Relaxed surfaces of TiVO4 (I41md)

Miller indices refer to the conventional cell with roughly a = 6.4 Å, c = 5.9 Å. A slab's termination, or an adsorbate's site, needn't be the most stable one. Unless it was free, the lattice is the bulk crystal's, which may come from another functional.

A (100) slab with OH added as an adsorbate (1 H, 25 O, 6 Ti and 6 V atoms, net moment 5 μB), relaxed in r2SCAN+U with the first 12 atoms held:
38
Lattice="5.9364 0 0 0 6.4008 0 0 0 23.7206" pbc="T T F"
O 4.36 6.382 6.097
O 1.596 0.001 6.165
O 0.03 4.419 7.142
V 2.997 6.357 7.075
O 0.064 1.927 7.183
O 2.961 1.966 7.215
O 2.919 4.473 7.272
Ti 5.895 6.396 7.394
Ti 1.487 3.171 7.525
V 4.462 3.201 7.483
O 4.45 6.399 8.607
O 1.407 6.389 8.726
O 4.493 3.185 9.157
O 1.472 3.179 9.32
O 2.96 1.268 10.594
O 5.878 1.261 10.619
V 5.911 3.189 10.601
O 2.958 5.103 10.596
O 5.89 5.117 10.587
V 1.458 6.385 10.567
Ti 4.428 6.387 10.662
Ti 2.765 3.187 10.785
O 4.418 3.201 11.881
O 1.454 3.184 11.963
O 1.407 6.375 12.469
O 4.426 6.37 12.638
V 4.485 3.181 13.607
Ti 0.125 6.383 13.777
O 3.065 1.938 13.893
O 5.911 1.95 14.008
O 3.053 4.423 13.993
O 5.925 4.424 13.999
V 3.139 6.398 14.133
Ti 1.516 3.196 14.215
O 1.641 0.009 15.003
O 4.403 0.007 15.166
O 1.566 3.041 15.999
H 1.355 2.237 16.486

A (100) slab with OH added as an adsorbate (1 H, 25 O, 6 Ti and 6 V atoms, net moment 5 μB), relaxed in r2SCAN+U with the first 12 atoms held:
38
Lattice="5.9364 0 0 0 6.4008 0 0 0 23.7206" pbc="T T F"
O 4.36 6.382 6.097
O 1.596 0.001 6.165
O 0.03 4.419 7.142
V 2.997 6.357 7.075
O 0.064 1.927 7.183
O 2.961 1.966 7.215
O 2.919 4.473 7.272
Ti 5.895 6.396 7.394
Ti 1.487 3.171 7.525
V 4.462 3.201 7.483
O 4.45 6.399 8.607
O 1.407 6.389 8.726
O 4.494 3.19 9.157
O 1.473 3.181 9.318
O 2.962 1.273 10.599
O 5.88 1.262 10.608
V 5.912 3.192 10.602
O 2.959 5.105 10.587
O 5.884 5.118 10.595
V 1.456 6.389 10.565
Ti 4.427 6.391 10.655
Ti 2.768 3.189 10.781
O 4.42 3.207 11.883
O 1.459 3.187 11.962
O 1.405 6.378 12.46
O 4.423 6.373 12.643
V 4.494 3.19 13.607
Ti 0.144 6.39 13.783
O 3.077 1.944 13.927
O 5.92 1.951 13.98
O 3.061 4.428 13.978
O 5.934 4.427 14.023
V 3.164 6.397 14.133
Ti 1.521 3.196 14.22
O 1.656 0.019 14.998
O 4.422 0.001 15.171
O 1.554 3.03 16.001
H 1.497 2.193 16.476

A (100) slab with O added as an adsorbate (25 O, 6 Ti and 6 V atoms, net moment 4 μB), relaxed in r2SCAN+U with the first 12 atoms held:
37
Lattice="5.9364 0 0 0 6.4008 0 0 0 23.7206" pbc="T T F"
O 4.36 6.382 6.097
O 1.596 0.001 6.165
O 0.03 4.419 7.142
V 2.997 6.357 7.075
O 0.064 1.927 7.183
O 2.961 1.966 7.215
O 2.919 4.473 7.272
Ti 5.895 6.396 7.394
Ti 1.487 3.171 7.525
V 4.462 3.201 7.483
O 4.45 6.399 8.607
O 1.407 6.389 8.726
O 4.499 3.194 9.159
O 1.478 3.187 9.312
O 2.962 1.273 10.596
O 5.876 1.267 10.6
V 5.916 3.198 10.615
O 2.967 5.111 10.597
O 5.87 5.12 10.597
V 1.46 6.393 10.578
Ti 4.432 6.399 10.614
Ti 2.773 3.194 10.781
O 1.453 3.196 11.923
O 4.427 3.182 11.93
O 1.369 6.38 12.437
O 4.397 0.005 12.659
V 4.526 3.124 13.652
Ti 0.181 6.347 13.84
O 3.207 2.023 14.025
O 5.857 1.989 13.992
O 3.183 4.45 14.03
O 5.859 4.442 14.022
V 3.257 6.306 14.121
Ti 1.543 3.227 14.44
O 1.694 0.046 14.936
O 4.492 0.021 15.178
O 1.526 3.218 16.038

A (100) slab (24 O, 6 Ti and 6 V atoms, net moment 6 μB), relaxed in r2SCAN+U with the first 12 atoms held:
36
Lattice="5.9364 0 0 0 6.4008 0 0 0 23.7206" pbc="T T F"
O 4.36 6.382 6.097
O 1.596 0.001 6.165
O 0.03 4.419 7.142
V 2.997 6.357 7.075
O 0.064 1.927 7.183
O 2.961 1.966 7.215
O 2.919 4.473 7.272
Ti 5.895 6.396 7.394
Ti 1.487 3.171 7.525
V 4.462 3.201 7.483
O 4.45 6.399 8.607
O 1.407 6.389 8.726
O 1.492 3.187 9.336
O 4.43 3.201 9.344
Ti 2.958 3.193 10.543
V 1.448 6.392 10.534
O 2.95 1.271 10.637
O 5.885 1.256 10.645
V 5.918 3.191 10.638
O 2.949 5.115 10.638
O 5.887 5.128 10.644
Ti 4.436 6.392 10.656
O 1.501 3.194 11.938
O 4.436 3.194 11.982
O 1.397 6.394 12.509
O 4.413 6.392 12.691
Ti 1.523 3.193 13.724
V 4.486 3.194 13.685
Ti 0.153 6.393 13.811
O 3.029 1.971 14.046
O 3.029 4.415 14.047
O 0.034 1.973 14.065
O 0.035 4.413 14.066
V 3.155 6.394 14.184
O 1.655 6.393 15.042
O 4.414 6.394 15.219

A (100) slab with O2H added as an adsorbate (1 H, 26 O, 6 Ti and 6 V atoms, net moment 5 μB), relaxed in r2SCAN+U with the first 12 atoms held:
39
Lattice="5.9364 0 0 0 6.4008 0 0 0 23.7206" pbc="T T F"
O 4.36 6.382 6.097
O 1.596 0.001 6.165
O 0.03 4.419 7.142
V 2.997 6.357 7.075
O 0.064 1.927 7.183
O 2.961 1.966 7.215
O 2.919 4.473 7.272
Ti 5.895 6.396 7.394
Ti 1.487 3.171 7.525
V 4.462 3.201 7.483
O 4.45 6.399 8.607
O 1.407 6.389 8.726
O 4.481 3.192 9.167
O 1.485 3.187 9.321
Ti 4.445 0.009 10.628
O 2.961 1.279 10.589
O 5.885 1.274 10.575
V 5.904 3.2 10.603
O 2.962 5.103 10.603
O 5.893 5.119 10.571
V 1.461 6.39 10.574
Ti 2.805 3.2 10.777
O 1.438 3.177 11.947
O 4.442 3.182 11.914
O 1.36 0.005 12.462
O 4.479 0.005 12.573
V 4.438 3.186 13.682
O 2.964 4.498 13.687
Ti 0.021 0.001 13.768
O 2.997 1.894 13.751
Ti 1.512 3.205 14.021
O 5.902 4.42 14.033
V 3.018 6.391 14.048
O 5.901 1.965 14.083
O 1.613 6.371 14.983
O 4.318 6.34 15.081
O 2.226 3.287 15.796
O 3.663 3.307 15.818
H 3.841 4.212 16.132

A (100) slab with O2H added as an adsorbate (1 H, 26 O, 6 Ti and 6 V atoms, net moment 5 μB), relaxed in r2SCAN+U with the first 12 atoms held:
39
Lattice="5.9364 0 0 0 6.4008 0 0 0 23.7206" pbc="T T F"
O 4.36 6.382 6.097
O 1.596 0.001 6.165
O 0.03 4.419 7.142
V 2.997 6.357 7.075
O 0.064 1.927 7.183
O 2.961 1.966 7.215
O 2.919 4.473 7.272
Ti 5.895 6.396 7.394
Ti 1.487 3.171 7.525
V 4.462 3.201 7.483
O 4.45 6.399 8.607
O 1.407 6.389 8.726
O 4.46 3.195 9.158
O 1.503 3.185 9.318
O 5.886 1.324 10.536
O 5.897 5.054 10.527
Ti 4.422 0.02 10.618
O 2.959 1.27 10.57
V 5.911 3.21 10.635
O 2.963 5.119 10.588
V 1.482 6.396 10.592
Ti 2.866 3.208 10.808
O 4.463 3.189 11.822
O 1.392 3.185 11.901
O 1.338 0.006 12.406
O 4.478 6.396 12.522
O 2.938 1.871 13.685
O 2.914 4.506 13.666
Ti 5.908 0.011 13.8
V 4.359 3.197 13.795
V 2.976 0.013 13.991
Ti 1.435 3.217 14.01
O 5.909 4.449 14.032
O 5.901 1.949 14.056
O 1.581 6.379 14.945
O 4.3 6.367 15.024
O 2.115 3.222 15.791
O 3.557 3.267 15.865
H 3.696 4.148 16.252

A (100) slab with O2H added as an adsorbate (1 H, 26 O, 6 Ti and 6 V atoms, net moment 5 μB), relaxed in r2SCAN+U with the first 12 atoms held:
39
Lattice="5.9364 0 0 0 6.4008 0 0 0 23.7206" pbc="T T F"
O 4.36 6.382 6.097
O 1.596 0.001 6.165
O 0.03 4.419 7.142
V 2.997 6.357 7.075
O 0.064 1.927 7.183
O 2.961 1.966 7.215
O 2.919 4.473 7.272
Ti 5.895 6.396 7.394
Ti 1.487 3.171 7.525
V 4.462 3.201 7.483
O 4.45 6.399 8.607
O 1.407 6.389 8.726
O 1.477 3.196 9.345
O 4.426 3.197 9.336
V 1.49 0.029 10.549
Ti 4.429 0.08 10.589
O 2.962 1.276 10.599
O 5.905 1.321 10.566
V 5.915 3.263 10.597
O 5.915 5.069 10.573
O 2.972 5.151 10.601
Ti 2.894 3.261 10.677
O 1.457 3.182 11.892
O 4.469 3.198 11.911
O 1.361 0.007 12.438
O 4.494 0.006 12.536
O 3.006 1.891 13.711
V 4.43 3.186 13.681
O 2.968 4.498 13.661
Ti 0.015 6.392 13.741
Ti 1.501 3.19 13.932
O 5.896 4.421 14.007
V 3.017 6.385 14.022
O 5.892 1.965 14.053
O 1.614 6.375 14.959
O 4.32 6.349 15.053
O 2.172 3.257 15.733
O 3.607 3.28 15.8
H 3.763 4.157 16.192

A (100) slab with O2H added as an adsorbate (1 H, 26 O, 6 Ti and 6 V atoms, net moment 5 μB), relaxed in r2SCAN+U with the first 12 atoms held:
39
Lattice="5.9364 0 0 0 6.4008 0 0 0 23.7206" pbc="T T F"
O 4.36 6.382 6.097
O 1.596 0.001 6.165
O 0.03 4.419 7.142
V 2.997 6.357 7.075
O 0.064 1.927 7.183
O 2.961 1.966 7.215
O 2.919 4.473 7.272
Ti 5.895 6.396 7.394
Ti 1.487 3.171 7.525
V 4.462 3.201 7.483
O 4.45 6.399 8.607
O 1.407 6.389 8.726
O 4.479 3.194 9.164
O 1.482 3.187 9.32
O 2.956 1.28 10.596
O 5.886 1.269 10.571
V 5.898 3.195 10.604
O 2.955 5.104 10.598
O 5.887 5.116 10.578
V 1.454 6.393 10.573
Ti 4.438 6.398 10.631
Ti 2.798 3.194 10.783
O 4.435 3.186 11.915
O 1.433 3.181 11.952
O 1.359 0.003 12.465
O 4.469 0.002 12.576
V 4.42 3.186 13.683
O 2.965 4.491 13.695
O 2.985 1.896 13.773
Ti 0.019 6.399 13.769
Ti 1.49 3.202 14.025
O 5.887 1.959 14.063
O 5.888 4.415 14.056
V 3.017 6.388 14.057
O 1.603 6.376 14.986
O 4.316 6.34 15.088
O 2.179 3.284 15.802
O 3.614 3.293 15.854
H 3.782 4.178 16.223

A (100) slab (24 O, 6 Ti and 6 V atoms, net moment 6 μB), relaxed in r2SCAN+U with the first 12 atoms held:
36
Lattice="5.9364 0 0 0 6.4008 0 0 0 23.7206" pbc="T T F"
O 4.36 6.382 6.097
O 1.596 0.001 6.165
O 0.03 4.419 7.142
V 2.997 6.357 7.075
O 0.064 1.927 7.183
O 2.961 1.966 7.215
O 2.919 4.473 7.272
Ti 5.895 6.396 7.394
Ti 1.487 3.171 7.525
V 4.462 3.201 7.483
O 4.45 6.399 8.607
O 1.407 6.389 8.726
O 4.472 3.187 9.194
O 1.485 3.184 9.31
O 2.965 1.274 10.589
O 5.897 1.266 10.601
V 5.907 3.204 10.579
O 2.967 5.109 10.584
O 5.894 5.12 10.598
V 1.459 6.397 10.574
Ti 4.446 0.003 10.688
Ti 2.95 3.2 10.687
O 1.5 3.189 11.89
O 4.442 3.193 11.868
O 1.419 6.386 12.481
O 4.445 6.392 12.641
Ti 1.536 3.183 13.717
V 4.507 3.19 13.731
Ti 0.124 6.389 13.818
O 0.097 1.94 14.049
O 2.994 1.944 14.004
O 2.981 4.451 13.985
O 0.086 4.426 14.062
V 3.106 6.377 14.16
O 1.647 6.392 15.045
O 4.419 6.385 15.157

A (100) slab with OH added as an adsorbate (1 H, 25 O, 6 Ti and 6 V atoms, net moment 5 μB), relaxed in r2SCAN+U with the first 12 atoms held:
38
Lattice="5.9364 0 0 0 6.4008 0 0 0 23.7206" pbc="T T F"
O 4.36 6.382 6.097
O 1.596 0.001 6.165
O 0.03 4.419 7.142
V 2.997 6.357 7.075
O 0.064 1.927 7.183
O 2.961 1.966 7.215
O 2.919 4.473 7.272
Ti 5.895 6.396 7.394
Ti 1.487 3.171 7.525
V 4.462 3.201 7.483
O 4.45 6.399 8.607
O 1.407 6.389 8.726
O 1.467 3.186 9.336
O 4.434 3.189 9.34
V 1.487 0.008 10.528
Ti 4.415 0.051 10.603
O 2.953 1.26 10.6
O 5.908 1.31 10.604
V 5.887 3.24 10.609
O 2.971 5.145 10.588
O 5.912 5.067 10.585
Ti 3.054 3.237 10.677
O 1.467 3.209 11.837
O 4.445 3.193 11.935
O 1.411 6.358 12.459
O 4.44 6.369 12.574
Ti 1.486 3.147 13.627
Ti 0.034 6.37 13.7
O 2.931 1.918 13.841
O 0.053 1.931 13.914
O 2.95 4.438 13.901
O 0.02 4.419 13.991
V 4.454 3.199 14.056
V 3.016 6.371 14.088
O 1.6 6.389 14.997
O 4.34 0.038 15.088
O 4.397 2.982 15.793
H 4.343 2.103 16.195

A (100) slab with OH added as an adsorbate (1 H, 25 O, 6 Ti and 6 V atoms, net moment 5 μB), relaxed in r2SCAN+U with the first 12 atoms held:
38
Lattice="5.9364 0 0 0 6.4008 0 0 0 23.7206" pbc="T T F"
O 4.36 6.382 6.097
O 1.596 0.001 6.165
O 0.03 4.419 7.142
V 2.997 6.357 7.075
O 0.064 1.927 7.183
O 2.961 1.966 7.215
O 2.919 4.473 7.272
Ti 5.895 6.396 7.394
Ti 1.487 3.171 7.525
V 4.462 3.201 7.483
O 4.45 6.399 8.607
O 1.407 6.389 8.726
O 1.465 3.185 9.332
O 4.436 3.182 9.335
V 1.489 0.016 10.521
Ti 4.419 0.061 10.612
O 2.953 1.263 10.6
O 5.911 1.305 10.604
V 5.885 3.253 10.604
O 2.968 5.146 10.587
O 5.909 5.068 10.586
Ti 3.054 3.243 10.678
O 1.466 3.216 11.837
O 4.446 3.191 11.928
O 1.412 6.36 12.461
O 4.439 6.383 12.574
Ti 1.483 3.192 13.626
Ti 0.047 6.393 13.698
O 2.926 1.929 13.834
O 0.058 1.948 13.921
O 2.964 4.449 13.91
O 0.022 4.436 13.983
V 3.021 0.005 14.091
V 4.452 3.203 14.06
O 1.602 0.001 14.999
O 4.344 0.052 15.092
O 4.398 2.966 15.796
H 4.437 2.058 16.135

A (100) slab with O added as an adsorbate (25 O, 6 Ti and 6 V atoms, net moment 4 μB), relaxed in r2SCAN+U with the first 12 atoms held:
37
Lattice="5.9364 0 0 0 6.4008 0 0 0 23.7206" pbc="T T F"
O 4.36 6.382 6.097
O 1.596 0.001 6.165
O 0.03 4.419 7.142
V 2.997 6.357 7.075
O 0.064 1.927 7.183
O 2.961 1.966 7.215
O 2.919 4.473 7.272
Ti 5.895 6.396 7.394
Ti 1.487 3.171 7.525
V 4.462 3.201 7.483
O 4.45 6.399 8.607
O 1.407 6.389 8.726
O 1.462 3.184 9.326
O 4.443 3.184 9.324
V 1.481 0.014 10.506
Ti 4.416 0.06 10.624
O 2.95 1.257 10.607
O 5.914 1.295 10.611
V 5.873 3.253 10.596
O 5.921 5.078 10.604
O 2.959 5.153 10.605
Ti 3.06 3.24 10.69
O 1.466 3.189 11.881
O 4.446 3.196 11.86
O 1.411 6.383 12.498
O 4.436 6.39 12.611
Ti 1.485 3.182 13.653
Ti 0.076 6.379 13.733
O 3.005 1.962 13.946
O 3.003 4.409 13.949
O 0.009 1.96 14.003
O 0.011 4.407 14.005
V 3.062 6.375 14.115
V 4.458 3.175 14.31
O 1.62 6.39 15.006
O 4.357 6.383 15.12
O 4.437 3.179 15.868

A (100) slab with O2H added as an adsorbate (1 H, 26 O, 6 Ti and 6 V atoms, net moment 5 μB), relaxed in r2SCAN+U with the first 12 atoms held:
39
Lattice="5.9364 0 0 0 6.4008 0 0 0 23.7206" pbc="T T F"
O 4.36 6.382 6.097
O 1.596 0.001 6.165
O 0.03 4.419 7.142
V 2.997 6.357 7.075
O 0.064 1.927 7.183
O 2.961 1.966 7.215
O 2.919 4.473 7.272
Ti 5.895 6.396 7.394
Ti 1.487 3.171 7.525
V 4.462 3.201 7.483
O 4.45 6.399 8.607
O 1.407 6.389 8.726
O 1.482 3.194 9.343
O 4.424 3.198 9.344
V 1.492 0.027 10.532
Ti 4.427 0.078 10.608
O 2.959 1.271 10.601
O 5.903 1.32 10.58
V 5.902 3.263 10.62
O 5.916 5.068 10.57
O 2.968 5.152 10.605
Ti 3.008 3.261 10.66
O 1.457 3.189 11.866
O 4.462 3.212 11.935
O 1.367 6.39 12.436
O 4.495 6.386 12.555
O 2.991 1.883 13.689
Ti 1.571 3.145 13.704
O 2.949 4.495 13.744
Ti 0.065 6.367 13.741
V 4.505 3.193 13.884
O 0.054 1.966 14.02
O 0.047 4.42 14.014
V 3.059 6.365 14.046
O 1.642 0.022 14.982
O 4.358 0.008 15.063
O 3.98 3.142 15.666
O 2.576 3.126 15.903
H 2.481 2.288 16.386

A (100) slab with O2H added as an adsorbate (1 H, 26 O, 6 Ti and 6 V atoms, net moment 5 μB), relaxed in r2SCAN+U with the first 12 atoms held:
39
Lattice="5.9364 0 0 0 6.4008 0 0 0 23.7206" pbc="T T F"
O 4.36 6.382 6.097
O 1.596 0.001 6.165
O 0.03 4.419 7.142
V 2.997 6.357 7.075
O 0.064 1.927 7.183
O 2.961 1.966 7.215
O 2.919 4.473 7.272
Ti 5.895 6.396 7.394
Ti 1.487 3.171 7.525
V 4.462 3.201 7.483
O 4.45 6.399 8.607
O 1.407 6.389 8.726
O 1.478 3.186 9.341
O 4.423 3.195 9.342
V 1.488 0.018 10.527
Ti 4.425 0.069 10.596
O 2.954 1.263 10.604
O 5.909 1.311 10.586
V 5.889 3.255 10.621
O 2.967 5.147 10.607
O 5.919 5.071 10.57
Ti 3.012 3.25 10.666
O 1.44 3.204 11.897
O 4.458 3.201 11.9
O 1.379 6.381 12.447
O 4.484 6.386 12.555
O 3.004 1.926 13.685
Ti 1.499 3.147 13.723
Ti 0.055 6.384 13.733
O 2.968 4.485 13.784
V 4.428 3.212 13.918
O 0.032 1.957 14.004
O 5.928 4.428 14.027
V 3.048 6.37 14.029
O 1.635 0.035 14.97
O 4.337 0.029 15.054
O 4.019 3.048 15.723
O 2.596 3.124 15.943
H 2.473 2.336 16.494

A (100) slab with O2H added as an adsorbate (1 H, 26 O, 6 Ti and 6 V atoms, net moment 5 μB), relaxed in r2SCAN+U with the first 12 atoms held:
39
Lattice="5.9364 0 0 0 6.4008 0 0 0 23.7206" pbc="T T F"
O 4.36 6.382 6.097
O 1.596 0.001 6.165
O 0.03 4.419 7.142
V 2.997 6.357 7.075
O 0.064 1.927 7.183
O 2.961 1.966 7.215
O 2.919 4.473 7.272
Ti 5.895 6.396 7.394
Ti 1.487 3.171 7.525
V 4.462 3.201 7.483
O 4.45 6.399 8.607
O 1.407 6.389 8.726
O 1.478 3.191 9.34
O 4.424 3.191 9.341
V 1.494 0.026 10.531
Ti 4.433 0.078 10.601
O 2.959 1.27 10.603
O 5.908 1.318 10.579
V 5.9 3.265 10.614
O 5.911 5.065 10.565
O 2.966 5.15 10.599
Ti 3.011 3.259 10.665
O 1.452 3.201 11.861
O 4.459 3.204 11.935
O 1.371 6.371 12.437
O 4.498 6.378 12.543
O 2.969 1.871 13.668
Ti 1.567 3.175 13.699
O 2.96 4.487 13.745
Ti 0.046 6.374 13.729
V 4.504 3.181 13.885
O 0.049 1.959 14.007
O 0.045 4.414 14.021
V 3.035 6.382 14.038
O 1.632 0.025 14.986
O 4.343 0.003 15.049
O 3.964 3.09 15.657
O 2.562 3.066 15.905
H 2.451 2.17 16.27

A (100) slab (24 O, 6 Ti and 6 V atoms, net moment 6 μB), relaxed in r2SCAN+U with the first 12 atoms held:
36
Lattice="5.9364 0 0 0 6.4008 0 0 0 23.7206" pbc="T T F"
O 4.36 6.382 6.097
O 1.596 0.001 6.165
O 0.03 4.419 7.142
V 2.997 6.357 7.075
O 0.064 1.927 7.183
O 2.961 1.966 7.215
O 2.919 4.473 7.272
Ti 5.895 6.396 7.394
Ti 1.487 3.171 7.525
V 4.462 3.201 7.483
O 4.45 6.399 8.607
O 1.407 6.389 8.726
O 1.472 3.189 9.339
O 4.436 3.196 9.329
V 1.485 0.037 10.552
Ti 4.428 0.096 10.643
O 2.959 1.276 10.601
O 5.904 1.31 10.593
Ti 2.984 3.276 10.604
V 5.895 3.284 10.603
O 2.967 5.149 10.6
O 5.909 5.076 10.593
O 1.473 3.187 11.865
O 4.444 3.193 11.875
O 1.386 6.382 12.448
O 4.447 0.003 12.605
Ti 1.515 3.172 13.682
V 4.491 3.201 13.725
Ti 0.092 6.397 13.795
O 2.951 4.476 13.926
O 0.097 1.927 14.021
O 2.999 1.969 13.995
O 0.058 4.415 14.066
V 3.085 6.356 14.131
O 1.638 0.003 15.019
O 4.403 6.377 15.126
